Relaxed crystal structures

NbTeSe (P-3m1), relaxed in r2SCAN+rVV10:
{"group": "P-3m1", "cell": {"a": 3.587, "c": 13.573}, "sites": [["Nb", "2c", 0, 0, 0.2259], ["Se", "2d", "1/3", "2/3", 0.1095], ["Te", "2d", "1/3", "2/3", 0.3664]]}

Sc2SbSe2 (R-3m), relaxed in r2SCAN+rVV10:
{"group": "R-3m", "cell": {"a": 3.824, "c": 30.583}, "sites": [["Sb", "3a", 0, 0, 0], ["Sc", "6c", 0, 0, 0.4045], ["Se", "6c", 0, 0, 0.2184]]}

Sc2TeSe2 (R-3m), relaxed in r2SCAN+rVV10:
{"group": "R-3m", "cell": {"a": 3.975, "c": 28.888}, "sites": [["Te", "3a", 0, 0, 0], ["Sc", "6c", 0, 0, 0.4018], ["Se", "6c", 0, 0, 0.2215]]}

Hf2SbSe6 (P-31m), relaxed in r2SCAN+rVV10:
{"group": "P-31m", "cell": {"a": 6.62, "c": 6.179}, "sites": [["Sb", "1a", 0, 0, 0], ["Hf", "2c", "1/3", "2/3", 0], ["Se", "6k", 0.3438, 0, 0.2524]]}

Sn2SbSe6 (P-31m), relaxed in r2SCAN+rVV10:
{"group": "P-31m", "cell": {"a": 6.649, "c": 6.252}, "sites": [["Sb", "1a", 0, 0, 0], ["Sn", "2c", "1/3", "2/3", 0], ["Se", "6k", 0.34, 0, 0.2559]]}

Zr2SbSe6 (P-31m), relaxed in r2SCAN+rVV10:
{"group": "P-31m", "cell": {"a": 6.665, "c": 6.154}, "sites": [["Sb", "1a", 0, 0, 0], ["Zr", "2c", "1/3", "2/3", 0], ["Se", "6k", 0.3408, 0, 0.2544]]}

Sc5Te4Se4 (P2/m), relaxed in r2SCAN+rVV10:
{"group": "P2/m", "cell": {"a": 6.875, "b": 3.976, "c": 13.119, "beta": 99.53}, "sites": [["Sc", "1a", 0, 0, 0], ["Sc", "2m", 0.4352, 0, 0.2843], ["Sc", "2n", 0.9289, 0.5, 0.2783], ["Te", "2m", 0.7097, 0, 0.1312], ["Te", "2n", 0.2219, 0.5, 0.1296], ["Se", "2m", 0.1293, 0, 0.378], ["Se", "2n", 0.6294, 0.5, 0.381]]}

Sc5Te4Se4 (P2/c), relaxed in r2SCAN+rVV10:
{"group": "P2/c", "cell": {"a": 13.116, "b": 7.941, "c": 6.902, "beta": 100.26}, "sites": [["Sc", "2e", 0, 0.1355, 0.25], ["Sc", "4g", 0.2808, 0.1272, 0.6689], ["Sc", "4g", 0.2814, 0.6225, 0.681], ["Te", "4g", 0.1296, 0.1287, 0.9537], ["Te", "4g", 0.1314, 0.62, 0.9622], ["Se", "4g", 0.3793, 0.1231, 0.3723], ["Se", "4g", 0.3794, 0.627, 0.3787]]}

Y5Te4Se4 (P2/m), relaxed in r2SCAN+rVV10:
{"group": "P2/m", "cell": {"a": 7.318, "b": 4.255, "c": 13.433, "beta": 100.37}, "sites": [["Y", "1a", 0, 0, 0], ["Y", "2m", 0.4374, 0, 0.2871], ["Y", "2n", 0.9294, 0.5, 0.2807], ["Te", "2m", 0.7087, 0, 0.1315], ["Te", "2n", 0.2234, 0.5, 0.1309], ["Se", "2m", 0.1307, 0, 0.3804], ["Se", "2n", 0.6326, 0.5, 0.3843]]}

Sc11Te12Se6 (C2/m), relaxed in r2SCAN+rVV10:
{"group": "C2/m", "cell": {"a": 6.91, "b": 11.939, "c": 19.919, "beta": 96.68}, "sites": [["Sc", "2a", 0, 0, 0], ["Sc", "4g", 0, 0.3351, 0], ["Te", "4i", 0.3595, 0, 0.089], ["Te", "8j", 0.3644, 0.3316, 0.0882], ["Sc", "4i", 0.7273, 0, 0.1787], ["Te", "4i", 0.0937, 0, 0.2589], ["Te", "8j", 0.0844, 0.3302, 0.259], ["Sc", "4i", 0.4559, 0, 0.357], ["Sc", "8j", 0.4518, 0.3348, 0.3569], ["Se", "4i", 0.8082, 0, 0.4225], ["Se", "8j", 0.8078, 0.3333, 0.4207]]}

Sc5Te4Se4 (C2/m), relaxed in r2SCAN+rVV10:
{"group": "C2/m", "cell": {"a": 6.97, "b": 11.95, "c": 25.465, "beta": 92.07}, "sites": [["Sc", "2a", 0, 0, 0], ["Te", "4i", 0.3452, 0, 0.0664], ["Te", "8j", 0.3411, 0.3318, 0.0668], ["Sc", "4i", 0.6856, 0, 0.1363], ["Sc", "8j", 0.6835, 0.3351, 0.1362], ["Te", "4i", 0.0244, 0, 0.2048], ["Te", "8j", 0.0262, 0.3321, 0.2036], ["Sc", "4i", 0.3708, 0, 0.2789], ["Se", "4i", 0.6976, 0, 0.3304], ["Se", "8j", 0.7213, 0.3429, 0.3342], ["Sc", "4i", 0.0221, 0, 0.3901], ["Sc", "8j", 0.0605, 0.3267, 0.3929], ["Se", "4i", 0.4252, 0, 0.4558], ["Se", "8j", 0.3901, 0.3339, 0.4435]]}

Y5Te4Se4 (C2/m), relaxed in r2SCAN+rVV10:
{"group": "C2/m", "cell": {"a": 7.389, "b": 12.737, "c": 26.469, "beta": 93.08}, "sites": [["Y", "2a", 0, 0, 0], ["Te", "4i", 0.3488, 0, 0.0664], ["Te", "8j", 0.3452, 0.332, 0.0669], ["Y", "4i", 0.693, 0, 0.1364], ["Y", "8j", 0.6924, 0.3343, 0.1363], ["Te", "4i", 0.0365, 0, 0.205], ["Te", "8j", 0.0398, 0.3319, 0.2042], ["Y", "4i", 0.3861, 0, 0.2754], ["Se", "4i", 0.7133, 0, 0.3329], ["Se", "8j", 0.7401, 0.3448, 0.3351], ["Y", "4i", 0.0514, 0, 0.3929], ["Y", "8j", 0.0818, 0.3258, 0.3928], ["Se", "4i", 0.4421, 0, 0.4561], ["Se", "8j", 0.4137, 0.3329, 0.4443]]}

Sc5Te4Se4 (R3m), relaxed in r2SCAN+rVV10:
{"group": "R3m", "cell": {"a": 7.793, "c": 19.866}, "sites": [["Sc", "3a", 0, 0, 0], ["Sc", "3a", 0, 0, 0.4822], ["Sc", "9b", 0.4982, 0.5018, 0.4869], ["Te", "3a", 0, 0, 0.247], ["Te", "9b", 0.4945, 0.5055, 0.2466], ["Se", "3a", 0, 0, 0.7499], ["Se", "9b", 0.4974, 0.5026, 0.7446]]}

Sc5Te4Se4 (C2/m), relaxed in r2SCAN+rVV10:
{"group": "C2/m", "cell": {"a": 6.766, "b": 11.707, "c": 26.353, "beta": 89.95}, "sites": [["Sc", "2a", 0, 0, 0], ["Se", "4i", 0.3262, 0, 0.0586], ["Se", "8j", 0.3373, 0.3368, 0.0596], ["Sc", "4i", 0.6667, 0, 0.1169], ["Sc", "8j", 0.667, 0.3337, 0.1169], ["Se", "4i", 0.0068, 0, 0.1753], ["Se", "8j", -0.0028, 0.3366, 0.1742], ["Sc", "4i", 0.3328, 0, 0.2333], ["Te", "4i", 0.6715, 0, 0.2997], ["Te", "8j", 0.665, 0.3309, 0.2998], ["Sc", "4i", 0.0023, 0, 0.3693], ["Sc", "8j", -0.0008, 0.3346, 0.3693], ["Te", "4i", 0.3329, 0, 0.4375], ["Te", "8j", 0.3335, 0.3333, 0.4366]]}
